Relaxed structures: Fd-3m ZnGa2O4(100) on Fm-3m PbSe(100)

1 cell of ZnGa2O4(100) on 2 of PbSe(100), with [01-1] along [001]; the film is strained by +4.4% and +4.4% in the plane and −5.2% along its normal. The learned potential PET-MAD placed the film on the substrate, for up to three pairs of terminations. DFT then relaxed up to 6 Å on each side of the interface, with the rest of the substrate held and the rest of the film rigid, and the same atoms of each slab alone.

The strained slab of Fd-3m ZnGa2O4(100) alone (18 Ga, 36 O and 9 Zn atoms), relaxed in r2SCAN+rVV10:
63
Lattice="4.3452 4.3452 0 -4.3452 4.3452 0 0 0 32" pbc="T T F"
O -0.151 0.214 6.856
O 0.792 4.203 7.154
Ga 2.531 4.362 7.281
Zn -3.44 5.156 8.276
Ga 0.234 4.513 8.923
O -1.839 4.313 9.069
O 0.487 6.458 9.108
O 0.02 2.371 9.158
O 2.436 4.642 9.188
Ga -1.984 2.254 9.321
Zn -0.708 7.665 10.115
O 0.134 4.355 10.956
Ga 0.291 2.353 11.074
Ga -1.864 4.517 11.075
O -3.896 4.626 11.109
O -2.014 6.533 11.097
O -1.764 2.488 11.174
Zn 1.331 5.544 12.058
O 0.421 2.199 13.008
Ga -4.053 4.504 13.043
O -2.005 4.635 13.008
Ga -1.88 6.676 13.043
O 2.592 4.372 13.079
O 0.168 6.809 13.08
Zn -0.793 3.416 14.029
O -4.184 4.378 14.981
Ga 2.466 4.503 15.016
Ga 0.294 6.676 15.017
O -1.749 6.803 14.98
O -2.011 2.204 15.052
O 0.425 4.63 15.052
Zn -2.967 5.59 16.003
Ga -1.88 2.331 16.989
O 0.168 2.464 17.026
O -1.753 4.372 17.024
Ga 0.292 4.504 16.989
O 2.34 4.635 16.953
O 0.421 6.545 16.953
Zn -0.793 7.762 17.975
O -1.748 2.457 18.926
O 0.161 4.378 18.926
Ga 0.294 2.33 18.962
Ga -1.88 4.503 18.961
O -3.921 4.63 18.997
O -2.011 6.55 18.997
Zn 1.332 5.637 19.945
O 2.625 4.393 20.831
O 0.415 2.173 20.893
Ga -4.036 4.486 20.934
O -2.023 4.636 20.905
Ga -1.854 6.681 20.925
O 0.149 6.835 21.044
Zn -0.895 3.324 21.886
Ga 2.391 4.613 22.688
O 2.515 2.607 22.839
O 0.429 4.532 22.81
O 0.106 0.12 22.944
O -2.103 2.141 22.911
Ga 0.291 6.719 23.082
Zn 0.985 1.697 23.748
Ga 0.151 4.419 24.719
O -0.052 6.155 24.851
O 0.423 2.771 25.169

The interface (18 Ga, 36 O, 16 Pb, 16 Se and 9 Zn atoms), relaxed in r2SCAN+rVV10:
95
Lattice="4.3452 4.3452 0 -4.3452 4.3452 0 0 0 56" pbc="T T F"
Pb 2.168 2.171 7.095
Se -0.003 4.338 7.074
Pb 2.168 6.516 7.095
Se -0.002 8.683 7.074
Se 2.168 2.169 9.979
Pb -0.003 4.345 9.972
Pb 4.342 4.345 9.972
Se 2.168 6.514 9.979
Se 0 0 13.181
Pb -2.173 2.173 13.181
Pb 2.173 2.173 13.181
Se 0 4.345 13.181
Pb 0 0 16.253
Se -2.173 2.173 16.253
Se 2.173 2.173 16.253
Pb 0 4.345 16.253
Se 0 0 19.326
Pb -2.173 2.173 19.326
Pb 2.173 2.173 19.326
Se 0 4.345 19.326
Pb 0 0 22.399
Se -2.173 2.173 22.399
Se 2.173 2.173 22.399
Pb 0 4.345 22.399
Pb 2.172 6.514 25.338
Se -0.018 4.312 25.43
Se 4.3 4.345 25.482
Pb -2.172 6.464 25.55
Se -2.189 6.499 28.508
Pb 0.008 4.225 28.568
Pb 3.966 4.32 28.686
Se 1.838 6.772 28.897
O 0.106 3.294 30.775
Ga -1.259 2.135 30.949
O 3.132 4.679 31.021
Zn 1.662 3.723 31.753
O -1.809 2.729 32.719
O -3.514 4.612 32.915
O 0.385 5.037 32.898
O -1.486 6.807 32.877
Ga -1.619 4.763 32.957
Ga 0.53 7.075 32.974
Zn -0.475 1.465 33.784
O 0.674 2.76 34.847
Ga 0.566 4.823 34.831
Ga -1.647 6.968 34.834
O 2.595 4.674 34.852
O -1.459 4.923 34.865
O 0.404 6.857 34.871
Zn -2.709 3.727 35.85
O 0.422 0.594 36.839
O -1.499 2.503 36.837
Ga 0.546 2.634 36.802
O 2.595 2.765 36.766
O 0.675 4.675 36.766
Ga 2.719 4.807 36.802
Zn -0.539 5.892 37.788
O 0.415 2.509 38.739
O 2.851 4.933 38.739
Ga -1.625 2.634 38.774
O -1.757 4.68 38.811
Ga -3.797 4.806 38.776
O 0.679 7.106 38.81
Zn 1.632 3.721 39.761
O -1.751 2.765 40.712
O -3.67 4.675 40.712
Ga -1.626 4.807 40.747
Ga 0.546 6.98 40.747
O 0.422 4.939 40.784
O -1.499 6.848 40.783
Zn -0.539 1.547 41.733
Ga 0.548 4.806 42.721
O -1.494 4.933 42.684
O 0.415 6.854 42.685
Ga -1.625 6.979 42.72
O 0.679 2.76 42.756
O 2.588 4.68 42.756
Zn -2.709 3.718 43.66
O 0.426 0.594 44.662
O -1.504 2.491 44.664
Ga 0.541 2.643 44.699
O 2.588 2.763 44.666
O 0.678 4.678 44.668
Ga 2.735 4.805 44.691
Zn -0.607 5.833 45.654
Ga -1.665 2.656 46.577
Ga -3.729 4.797 46.569
O 2.938 4.991 46.626
O 0.382 2.486 46.652
O -1.813 4.577 46.678
O 0.667 7.129 46.812
Zn 1.665 3.743 47.783
Ga -0.175 6.202 48.448
O -1.695 6.886 48.772
O 1.014 5.072 48.899

The strained slab of Fd-3m ZnGa2O4(100) alone (18 Ga, 36 O and 9 Zn atoms), relaxed in r2SCAN+rVV10:
63
Lattice="4.3452 4.3452 0 -4.3452 4.3452 0 0 0 32" pbc="T T F"
O 2.162 5.146 6.886
O 0.634 2.462 7.036
Ga -0.932 1.872 7.324
Zn 1.589 3.744 7.959
O -1.752 2.784 8.963
O -3.627 4.56 9.094
O 0.316 4.978 9.139
O -1.473 6.829 9.109
Ga -1.714 4.797 9.195
Ga 0.578 6.984 9.182
Zn -0.481 1.482 10.094
O 0.666 2.758 11.098
O 2.575 4.675 11.094
Ga 0.516 4.796 11.068
O -1.52 4.94 11.101
O 0.411 6.826 11.096
Ga -1.633 6.99 11.06
Zn -2.732 3.714 12.09
Ga 0.529 2.63 13.042
O 2.577 2.761 13.006
O 0.658 4.671 13.006
Ga 2.702 4.803 13.042
O 0.405 0.59 13.079
O -1.516 2.498 13.077
Zn -0.556 5.888 14.028
O 0.398 2.504 14.979
Ga -1.643 2.629 15.014
Ga -3.814 4.802 15.015
O 2.834 4.928 14.979
O -1.774 4.676 15.051
O 0.662 7.101 15.05
Zn 1.615 3.717 16.001
O -1.768 2.761 16.952
O -3.687 4.671 16.952
Ga -1.643 4.803 16.987
O 0.405 4.935 17.024
O -1.516 6.844 17.023
Ga 0.529 6.975 16.987
Zn -0.556 1.542 17.973
O -1.512 4.928 18.924
O 0.398 6.849 18.925
O 0.662 2.756 18.996
O 2.571 4.676 18.996
Ga 0.531 4.802 18.961
Ga -1.642 6.975 18.96
Zn -2.726 3.713 19.901
O 0.409 0.59 20.902
O -1.522 2.487 20.904
Ga 0.524 2.638 20.939
O 2.57 2.758 20.906
O 0.661 4.674 20.908
Ga 2.718 4.801 20.931
Zn -0.624 5.829 21.894
Ga -1.682 2.651 22.817
Ga -3.746 4.792 22.809
O 0.365 2.481 22.892
O -1.831 4.572 22.918
O 2.92 4.987 22.866
O 0.65 7.124 23.052
Zn 1.648 3.738 24.023
Ga -0.192 6.198 24.688
O -1.712 6.881 25.012
O 0.997 5.067 25.139
